Li2TlNO4 (I-42m)

Li2TlNO4 was built from Na2TlPO4 (I-42m; itself a constructed crystal) by replacing Na by Li, then replacing P by N.

How was it computed?
Structure relaxed by r2SCAN in our DFT code. Also run on that structure: the hybrid HSE06 (our DFT code) and RPA@r2SCAN (VASP). Relaxed separately: PBEsol (our DFT code).

Computing times, on virtual CPUs of a shared AMD EPYC server
Method | k-points | One run
r2SCAN (our DFT code) | 7×7×7 | 30 s on 1 CPU
PBEsol (our DFT code) | 7×7×7 | 18 s on 1 CPU
r2SCAN+D3(BJ) (GPAW) | 7×7×7 | not given
TPSSh (VASP) | 4×4×4 | not given
HSE06 (our DFT code) | 4×4×4 | 32 s on 1 CPU
RPA@r2SCAN (VASP) | n/a | not given
One run is the wall time to compute the 8-atom cell from scratch, at fixed geometry with those k-points, plus any analysis of its bands, orbitals and charges, which differs between methods. The RPA's time for a cell covers about twenty starts of its program, on the primitive cell and several k-meshes, which count as one run.

Spin-orbit coupling is left out of the properties listed below, though the crystal holds Tl. The RPA's numerical error is about 5 meV per atom in a crystal with a clear gap and 15 in one without, or at times three times that, so it doesn't resolve smaller differences.

Where are the atoms?
The crystal is tetragonal (I-42m). Its primitive cell in fractional coordinates:
a, b, c = 5.019, 5.019, 5.019 Å; α, β, γ = 118.29°, 118.29°, 92.99°
O 0.5368 0.5368 0.3085
O 0.4632 0.7716 0
O 0.2284 0.2284 0.6915
O 0.7716 0.4632 0
Li 0.75 0.25 0.5
Li 0.25 0.75 0.5
N 0.5 0.5 0
Tl 0 0 0

N has 4 O at 1.39 Å.

What does the calculation predict?
Property | r2SCAN | HSE06 | PBEsol | RPA@r2SCAN
Band gap (eV) | 3.55 | 4.26 | 3.04 | n/a
Formation energy (eV/atom) | −0.921 | n/a | −0.938 | −0.904
Volume per atom (Å³) | 11.45 | n/a | 11.31 | n/a
Mean static permittivity | 15.5 | n/a | 16.4 | n/a
Harmonic-mean electron mass (m_e) | 0.726 | n/a | 0.721 | n/a
Long-wavelength refractive index | 1.96 | n/a | 2.05 | n/a

In r2SCAN the gap is direct; the valence edge is mainly O p and Tl s. The cohesive energies that follow leave out zero-point motion and spin-orbit coupling. Auxiliary-field quantum Monte Carlo (AFQMC, in our DFT code with VASP) gives a cohesive energy of 3.58 ± 0.07 eV/atom at the r2SCAN geometry, while PBEsol gives 4.02, r2SCAN gives 3.58, Hartree-Fock gives 1.53 and the RPA on Hartree-Fock's orbitals gives 3.12.

What is known of its stability?
At 0 K, r2SCAN finds no imaginary vibration at the zone centre, though PBEsol finds it unstable against strain.